Relaxed surfaces of MgGeV2O8 (P1)

Miller indices refer to the conventional cell with roughly a = 6.7 Å, b = 8.0 Å, c = 9.4 Å, alpha = 96.2°, beta = 107.2°, gamma = 101.5°. A slab's termination, or an adsorbate's site, needn't be the most stable one. Unless it was free, the lattice is the bulk crystal's, which may come from another functional.

A (01-1) slab (6 Ge, 6 Mg, 48 O and 12 V atoms), relaxed in r2SCAN with the first 31 atoms held:
72
Lattice="6.6131 0 0 -2.4484 10.7177 0 0 0 26.2062" pbc="T T F"
V 0.641 9.393 10.93
O 0.805 7.796 11.205
V 4.151 6.668 11.443
O -0.853 9.952 11.543
V 1.116 2.325 11.568
Mg 0.83 5.741 11.647
O 2.844 5.714 11.567
O -0.264 1.18 11.736
O 1.957 10.294 11.703
Ge 3.893 10.051 11.778
Mg 4.408 1.665 11.907
O 0.588 3.784 12.059
O 3.772 8.238 12.141
O -1.101 5.954 12.397
O 2.531 1.802 12.537
O 3.92 10.259 13.67
O 0.973 5.908 13.818
O 4.599 1.854 13.942
O 2.812 3.789 14.181
Ge -0.84 6.195 14.178
O 3.819 6.358 14.317
Ge 2.709 1.88 14.397
O -0.795 7.961 14.403
Mg 3.788 8.414 14.431
O 2.649 0.064 14.625
V 6.047 1.054 14.566
O 0.844 2.034 14.569
V 2.433 5.336 14.648
O 1.853 8.551 14.633
V 0.417 9.146 15.139
O -0.861 5.111 15.576
O 2.314 10.318 7.248
O 1.176 4.183 7.318
O -0.544 6.462 7.419
O 1.375 0.155 7.482
O 4.297 8.415 7.648
O 2.663 6.475 7.701
Ge 3.156 0.061 7.871
O 3.231 1.833 7.898
V 1.032 5.691 7.988
V 3.948 9.962 8.03
O 5.929 2.106 8.126
Mg 1.246 2.369 8.062
Ge 4.408 6.369 8.084
O 4.413 4.527 8.151
V 4.557 2.887 8.643
O 0.651 9.673 9.201
O 0.817 5.478 9.588
O 3.808 10.006 9.683
O 4.637 6.808 9.809
O 1.569 2.352 9.981
O 4.449 2.759 10.275
O 5.702 0.622 16.071
O 2.968 2.234 16.171
O 2.112 5.38 16.267
O 3.978 8.35 16.465
O 0.403 8.954 16.774
V -0.946 4.832 17.333
O 5.791 3.243 17.608
V 2.557 2.151 17.877
O 4.188 5.46 17.891
Mg 5.769 1.096 18.065
O 1.176 1.279 18.144
Ge 2.318 5.438 18.08
O 0.375 5.72 18.108
V 3.772 8.382 18.123
Mg 0.405 7.766 18.339
O 3.852 1.439 18.62
O 2.253 3.799 18.635
O 2.342 7.155 18.596
O 3.209 9.874 18.572
O -1.391 8.071 18.924

A (001) slab (6 Ge, 6 Mg, 48 O and 12 V atoms), relaxed in r2SCAN with the first 31 atoms held:
72
Lattice="6.6131 0 0 -1.5932 7.8573 0 0 0 30.8894" pbc="T T F"
V 0.518 5.22 12.129
O 3.616 4.103 12.336
O 3.649 6.877 12.364
O 5.289 1.883 12.627
Ge 0.63 1.864 12.84
O 0.609 3.633 12.908
O 2.443 1.739 13.283
V 3.903 2.746 13.265
O 0.682 6.373 13.267
V 4.028 7.223 14.047
O 0.369 0.557 14.072
Mg 2.3 0.072 14.682
O 4.314 0.021 14.75
O 4.282 3.268 14.794
O 4.521 5.847 14.894
O 2.058 1.545 16.033
O 2.314 4.604 15.996
Ge 4.179 4.554 16.221
O 0.532 6.638 16.229
O -0.544 4.199 16.508
V 0.904 5.172 16.794
O 4.001 3.087 17.368
V 2.586 1.995 17.506
O 4.119 5.797 17.566
O 5.868 0.718 17.732
Mg 5.878 2.654 17.845
O 1.206 2.798 18.339
O 3.03 0.677 18.362
O 1.225 5.324 18.547
V 4.335 7.166 18.596
O -0.842 7.101 19.374
O 5.13 6.133 7.243
O 4.457 3.107 7.268
O 4.856 0.216 7.44
O 1.905 5.762 7.738
Ge 0.106 5.991 7.997
V 3.546 6.657 8.02
V 5.046 3.392 8.716
O 0.009 4.381 8.686
O 1.96 2.258 9.045
O 0.072 7.339 9.058
Mg 1.913 4.165 9.178
O 5.418 1.998 9.495
O 3.821 4.413 9.588
O 3.767 6.903 9.758
V 1.922 0.92 10
O 3.303 0.803 10.834
O 1.841 5.303 10.918
Mg 5.245 0.688 10.957
Ge 3.775 5.493 11.131
O 0.646 1.065 11.253
O -0.967 5.413 11.287
O -0.742 3.704 19.617
Mg 1.096 6.992 19.664
Ge 1.192 3.894 19.89
O 3.073 3.782 19.955
O 3.146 7.256 19.984
V 4.546 3.574 20.78
O 1.078 5.313 21.038
O 1.072 2.545 21.098
O 2.752 0.225 21.365
Ge 4.638 0.245 21.58
O 4.629 2.017 21.553
O 4.709 4.714 21.934
O 6.447 0.16 22.018
V 1.356 1.141 22.037
V 1.41 5.689 22.779
O 2.867 6.857 22.89
Mg 4.799 6.301 23.036
O 1.701 1.539 23.519
O 1.945 4.402 23.524
O 0.024 6.238 23.562

A (010) slab (6 Ge, 6 Mg, 48 O and 12 V atoms), relaxed in r2SCAN with the first 42 atoms held:
72
Lattice="6.6131 0 0 2.5715 8.8649 0 0 0 31.5551" pbc="T T F"
O 2.805 8.431 11.806
O 6.579 7.803 11.881
O 3.422 4.126 11.997
Ge 1.609 4.585 12.039
O 6.267 4.798 12.019
O 3.036 1.387 12.309
V 3.565 0.021 13.02
V 4.881 4.328 12.984
Mg 2.814 8.673 13.73
O 5.26 2.92 13.776
O 1.587 4.841 13.791
O 4.756 8.214 13.962
O 4.979 0.357 14.069
O 4.594 5.489 14.148
O 0.434 1.405 15.005
O 2.812 7.078 15.094
V 8.109 5.896 15.208
O 6.616 6.726 15.231
Ge 5.157 1.752 15.302
O 3.293 1.983 15.31
Ge 4.749 6.964 15.322
V 1.883 1.301 16.014
O 5.5 3.293 16.33
O 4.775 8.471 16.483
O 1.66 4.988 16.55
O 5.097 0.657 16.769
O 4.628 5.968 16.88
O 1.51 2.125 17.352
V 5.007 4.377 17.528
O 3.699 3.806 18.301
Mg 1.685 3.882 18.338
Mg 4.643 7.741 18.341
V 7.885 8.759 18.304
O 2.708 7.982 18.382
O 6.674 7.407 18.648
O 6.367 4.57 18.704
O 5.253 1.001 19.531
O 2.415 0.374 19.606
O 1.828 5.562 19.722
O 4.674 6.234 19.744
Ge 6.628 6.021 19.764
O 1.443 2.823 20.034
O 1.762 0.126 7.107
O 5.129 0.364 7.143
Ge 0.158 0.415 7.826
V 3.441 0.17 7.937
O 6.955 2.052 8.453
O 6.159 7.68 8.828
O 3.256 1.404 9.002
O 2.624 8.038 9.07
O 6.262 4.648 9.255
V 6.551 3.124 9.782
Mg 6.258 6.371 10.404
O 5.25 2.518 10.59
V 2.884 7.291 10.619
Mg 3.294 2.434 10.699
O 4.323 6.534 10.71
O 1.4 3.192 10.903
O 8.269 5.995 10.942
V 3.345 5.572 20.658
V 2.025 1.46 20.765
O 3.845 4.195 21.249
Mg 5.2 1.271 21.433
O 6.549 6.598 21.482
O 0.535 0.826 21.75
O 3.363 1.573 21.817
O 2.966 6.611 22.024
Ge 3.114 8.202 22.674
V 6.425 7.415 23.015
O 7.958 8.491 23.073
O 4.751 8.101 23.351
O 6.656 6.326 24.113

A (1-10) slab (6 Ge, 6 Mg, 48 O and 12 V atoms), relaxed in r2SCAN with the first 30 atoms held:
72
Lattice="9.2303 0 0 2.7774 8.9007 0 0 0 27.6626" pbc="T T F"
O 3.729 2.573 11.513
V 5.111 6.288 11.832
O 6.391 2.112 11.944
O 11.025 8.383 12.146
O 4.439 7.829 12.23
O 8.026 4.35 12.365
O 1.534 3.884 12.551
Ge 0.593 0.325 12.744
O 4.64 0.379 12.792
V 2.699 2.825 12.968
V 7.426 2.824 13.042
O 5.457 5.428 13.178
O 8.673 1.761 13.306
Mg 9.68 5.386 13.339
O 1.983 1.287 13.545
O 8.625 7.103 13.939
O 2.186 6.083 14.108
O 3.615 3.453 14.166
V 7.798 8.472 14.249
O 6.589 3.066 14.564
O 3.177 8.533 14.551
Mg 5.149 4.506 14.87
O 9.192 4.447 15.054
O 6.297 8.106 15.117
O 6.009 0.612 15.284
V 2.873 6.952 15.282
Mg 1.987 0.609 15.411
O 4.412 6.157 15.726
O 6.856 5.537 16.011
Ge 6.249 2.086 16.234
O 6.03 3.895 7.479
O 7.569 1.741 8.019
Mg 8.721 0.306 8.372
O 1.359 0.373 8.479
V 6.721 3.061 8.64
O 2.256 2.784 9.226
O 11.01 7.689 9.452
O 7.869 4.171 9.557
O 5.349 2.51 9.652
V 2.037 1.211 9.761
Mg 3.767 3.757 9.919
O 3.564 0.443 10.151
O 8.862 8.839 10.491
O 4.092 5.429 10.821
V 10.128 7.778 10.84
Ge 7.945 5.282 10.851
O 6.671 6.443 10.942
Ge 4.924 1.247 11.041
O 0.886 1.173 11.111
O 9.459 6.136 11.233
V 8.279 4.506 16.406
Ge 5.918 7.035 16.497
O 10.904 7.131 16.505
O 2.382 2.079 16.597
O 4.917 3.254 16.568
O 7.713 2.908 16.863
O 4.644 8.202 17.119
V 3.288 3.181 17.424
O 2.488 4.697 17.426
O 5.982 1.015 17.731
O 9.208 5.141 17.698
O 7.134 7.557 17.722
Ge 10.721 6.168 17.997
O 9.002 0.507 18.369
V 8.37 8.459 18.568
V 3.639 8.3 18.681
O 9.626 7.344 18.891
O 3.467 2.651 18.997
O 2.894 6.705 18.977
O 4.947 0.035 20.023
Mg 3.316 1.022 19.964
O 4.602 8.801 19.977
